Relaxed structures: P42/mnm MgF2(100) on Pm-3m Mg3NF3(100)

4 cells of MgF2(100) on 3 of Mg3NF3(100), with [001] along [011]; the film is strained by −2.3% and −3.3% in the plane and +3.3% along its normal. The learned potential PET-MAD placed the film on the substrate, for up to three pairs of terminations. DFT then relaxed up to 6 Å on each side of the interface, with the rest of the substrate held and the rest of the film rigid, and the same atoms of each slab alone.

The strained slab of P42/mnm MgF2(100) alone (64 F and 32 Mg atoms), relaxed in r2SCAN+rVV10:
96
Lattice="4.1812 4.1812 0 -8.3625 4.1812 0 0 0 32" pbc="T T F"
F 0.64 1.462 6.718
F -4.586 2.507 6.718
F 2.731 3.552 6.719
F -2.495 4.597 6.718
Mg -3.063 3.074 7.671
Mg -0.972 5.165 7.671
Mg -6.199 6.21 7.671
Mg -4.108 8.301 7.671
F -1.245 3.347 8.484
F -6.471 4.392 8.484
F 0.846 5.437 8.484
F -4.381 6.482 8.483
F -0.756 0.767 9.223
F 1.334 2.858 9.223
F -3.892 3.903 9.223
F -1.802 5.994 9.223
Mg -0.413 2.514 10.06
Mg -5.639 3.56 10.06
Mg 1.678 4.605 10.06
Mg -3.549 5.65 10.06
F -2.141 2.152 10.927
F -0.05 4.242 10.927
F -5.277 5.287 10.927
F -3.186 7.378 10.927
F 0.471 1.63 11.58
F -4.755 2.675 11.58
F 2.562 3.721 11.58
F -2.664 4.766 11.58
Mg -3.031 3.042 12.448
Mg -0.94 5.133 12.448
Mg -6.167 6.178 12.448
Mg -4.076 8.268 12.448
F -1.326 3.424 13.335
F -6.552 4.469 13.335
F 0.765 5.515 13.335
F -4.462 6.56 13.335
F -0.803 0.812 13.928
F 1.287 2.902 13.928
F -3.939 3.947 13.928
F -1.849 6.038 13.928
Mg -0.419 2.519 14.815
Mg -5.645 3.564 14.815
Mg 1.672 4.609 14.815
Mg -3.554 5.655 14.815
F -2.124 2.136 15.704
F -0.033 4.227 15.704
F -5.26 5.272 15.704
F -3.169 7.363 15.704
F 0.49 1.613 16.296
F -4.736 2.659 16.296
F 2.581 3.704 16.296
F -2.646 4.749 16.296
Mg -3.031 3.042 17.185
Mg -0.94 5.133 17.185
Mg -6.167 6.178 17.185
Mg -4.076 8.268 17.185
F -1.326 3.424 18.072
F -6.552 4.469 18.072
F 0.765 5.515 18.072
F -4.462 6.56 18.072
F -0.803 0.812 18.665
F 1.287 2.902 18.665
F -3.939 3.947 18.665
F -1.849 6.038 18.665
Mg -0.419 2.519 19.552
Mg -5.645 3.564 19.552
Mg 1.672 4.609 19.552
Mg -3.554 5.655 19.552
F -2.14 2.15 20.425
F -0.05 4.241 20.425
F -5.276 5.286 20.425
F -3.186 7.377 20.425
F 0.469 1.633 21.072
F -4.757 2.678 21.072
F 2.56 3.724 21.072
F -2.666 4.769 21.072
Mg -3.028 3.039 21.933
Mg -0.937 5.13 21.933
Mg -6.164 6.175 21.933
Mg -4.073 8.266 21.933
F -1.282 3.384 22.777
F -6.509 4.429 22.777
F 0.808 5.474 22.777
F -4.418 6.52 22.777
F -0.722 0.735 23.514
F 1.369 2.825 23.514
F -3.858 3.87 23.514
F -1.767 5.961 23.514
Mg -0.449 2.552 24.328
Mg -5.676 3.598 24.328
Mg 1.642 4.643 24.328
Mg -3.585 5.688 24.328
F -1.963 1.976 25.299
F 0.128 4.067 25.299
F -5.099 5.112 25.299
F -3.008 7.203 25.299

The interface (109 F, 77 Mg and 15 N atoms), relaxed in r2SCAN+rVV10:
201
Lattice="4.1812 4.1812 0 -8.3625 4.1812 0 0 0 53.76" pbc="T T F"
F -4.186 4.178 7.078
F -0.005 4.178 7.078
F 4.177 4.178 7.078
N -2.096 2.088 7.327
Mg -0.005 2.087 7.288
N 2.085 2.088 7.327
Mg -6.277 4.178 7.289
Mg -2.096 4.178 7.289
Mg 2.085 4.178 7.289
Mg -4.186 6.269 7.288
N -2.096 6.269 7.327
Mg -0.005 6.269 7.288
Mg -2.095 2.088 9.419
F -0.003 2.087 9.425
Mg 2.086 2.088 9.419
F -6.277 4.179 9.426
F -2.095 4.179 9.426
F 2.086 4.179 9.426
F -4.184 6.269 9.425
Mg -2.095 6.269 9.419
F -0.003 6.269 9.425
F 0 0 11.532
N -2.091 2.09 11.527
Mg -0.001 2.089 11.521
N 2.09 2.089 11.527
Mg -6.272 4.18 11.519
F -4.182 4.181 11.532
Mg -2.091 4.18 11.519
F 0 4.181 11.532
Mg 2.09 4.18 11.519
Mg -4.182 6.27 11.521
N -2.091 6.271 11.527
Mg -0.001 6.27 11.521
F -4.181 2.091 13.622
Mg -2.091 2.091 13.622
F 0 2.091 13.622
Mg 2.091 2.091 13.622
F -6.272 4.181 13.622
F -2.091 4.181 13.622
F 2.091 4.181 13.622
F -4.181 6.272 13.622
Mg -2.091 6.272 13.622
F 0 0 15.713
Mg -4.181 2.091 15.713
N -2.091 2.091 15.713
Mg 0 2.091 15.713
N 2.091 2.091 15.713
Mg -6.272 4.181 15.713
F -4.181 4.181 15.713
Mg -2.091 4.181 15.713
F 0 4.181 15.713
Mg 2.091 4.181 15.713
Mg -4.181 6.272 15.713
N -2.091 6.272 15.713
F -4.181 2.091 17.804
Mg -2.091 2.091 17.804
F 0 2.091 17.804
Mg 2.091 2.091 17.804
F -6.272 4.181 17.804
F -2.091 4.181 17.804
F 2.091 4.181 17.804
F -4.181 6.272 17.804
Mg -2.091 6.272 17.804
F 0 0 19.894
Mg -4.181 2.091 19.894
N -2.091 2.091 19.894
Mg 0 2.091 19.894
N 2.091 2.091 19.894
Mg -6.272 4.181 19.894
F -4.181 4.181 19.894
Mg -2.091 4.181 19.894
F 0 4.181 19.894
Mg 2.091 4.181 19.894
Mg -4.181 6.272 19.894
N -2.091 6.272 19.894
Mg -2.095 2.068 22.008
F -0.008 2.104 22.001
Mg 2.088 2.132 22.005
F -2.077 4.147 21.994
F -6.283 4.211 21.983
F 2.085 4.194 22.013
F -4.206 6.288 21.981
Mg -2.089 6.26 21.98
F 0.028 6.256 21.997
Mg 0.009 2.101 24.046
F -4.179 4.181 23.999
N -2.094 6.267 24.019
F -0.011 0.025 24.08
Mg -6.275 4.185 24.059
Mg -2.101 4.194 24.119
Mg -4.183 6.282 24.058
Mg -0.023 6.282 24.087
N -2.071 2.089 24.181
N 2.066 2.114 24.155
F 0.008 4.184 24.167
Mg 2.105 4.18 24.266
F -6.189 4.133 26.025
F -4.139 6.323 26.04
Mg -2.124 6.302 26.092
F -4.285 2.164 26.162
F -2.197 4.238 26.181
Mg -2.341 2.196 26.259
Mg -6.051 6.061 26.332
F 2.187 4.315 26.563
F 0.608 1.985 27.224
F -2.473 6.753 27.966
F -2.029 2.264 28.169
F -5.003 5.157 28.203
F -0.016 4.429 28.368
Mg -0.212 2.587 28.879
Mg 1.788 4.664 28.9
Mg -5.439 3.506 29.113
Mg -3.353 5.554 29.15
F -0.567 0.743 29.693
F 1.581 2.872 29.747
F -3.671 3.799 29.874
F -1.655 6.002 30.066
F -6.368 4.447 30.507
F -4.25 6.541 30.523
F -1.06 3.316 30.584
F 1.059 5.433 30.601
Mg -2.782 2.972 31.443
Mg -8.103 4.109 31.36
Mg -0.684 5.054 31.431
Mg -5.999 6.191 31.362
F 0.655 1.628 32.241
F -4.516 2.627 32.31
F 2.747 3.714 32.25
F -2.442 4.704 32.302
F -5.083 5.271 32.885
F -2.994 7.366 32.891
F -1.927 2.119 32.957
F 0.161 4.209 32.951
Mg -0.214 2.495 33.794
Mg -5.441 3.54 33.794
Mg 1.877 4.586 33.794
Mg -3.35 5.631 33.794
F -0.6 0.787 34.681
F 1.491 2.877 34.681
F -3.735 3.923 34.681
F -1.645 6.013 34.681
F -1.122 3.401 35.274
F -6.349 4.446 35.274
F 0.968 5.491 35.274
F -4.258 6.537 35.274
Mg -2.828 3.017 36.161
Mg -8.055 4.063 36.161
Mg -0.737 5.108 36.161
Mg -5.964 6.153 36.161
F 0.693 1.59 37.049
F -4.534 2.635 37.049
F 2.784 3.68 37.049
F -2.443 4.726 37.049
F -1.919 2.112 37.642
F 0.171 4.202 37.642
F -5.055 5.248 37.642
F -2.965 7.338 37.642
Mg -0.214 2.495 38.531
Mg -5.441 3.54 38.531
Mg 1.877 4.586 38.531
Mg -3.35 5.631 38.531
F -0.6 0.787 39.418
F 1.491 2.877 39.418
F -3.735 3.923 39.418
F -1.645 6.013 39.418
F -1.122 3.401 40.01
F -6.349 4.446 40.01
F 0.968 5.491 40.01
F -4.258 6.537 40.01
Mg -2.828 3.017 40.897
Mg -8.055 4.063 40.897
Mg -0.737 5.108 40.897
Mg -5.964 6.153 40.897
F 0.677 1.604 41.77
F -4.55 2.649 41.77
F 2.767 3.694 41.77
F -2.459 4.739 41.77
F -1.94 2.132 42.418
F 0.151 4.222 42.418
F -5.076 5.268 42.418
F -2.985 7.358 42.418
Mg -0.211 2.493 43.279
Mg -5.437 3.538 43.279
Mg 1.88 4.583 43.279
Mg -3.347 5.628 43.279
F -0.556 0.747 44.123
F 1.535 2.837 44.123
F -3.692 3.882 44.123
F -1.601 5.973 44.123
F -1.041 3.324 44.86
F -6.267 4.369 44.86
F 1.05 5.414 44.86
F -4.177 6.46 44.86
Mg -2.859 3.051 45.673
Mg -8.085 4.096 45.673
Mg -0.768 5.142 45.673
Mg -5.995 6.187 45.673
F 0.854 1.429 46.645
F -4.372 2.475 46.645
F 2.945 3.52 46.645
F -2.282 4.565 46.645
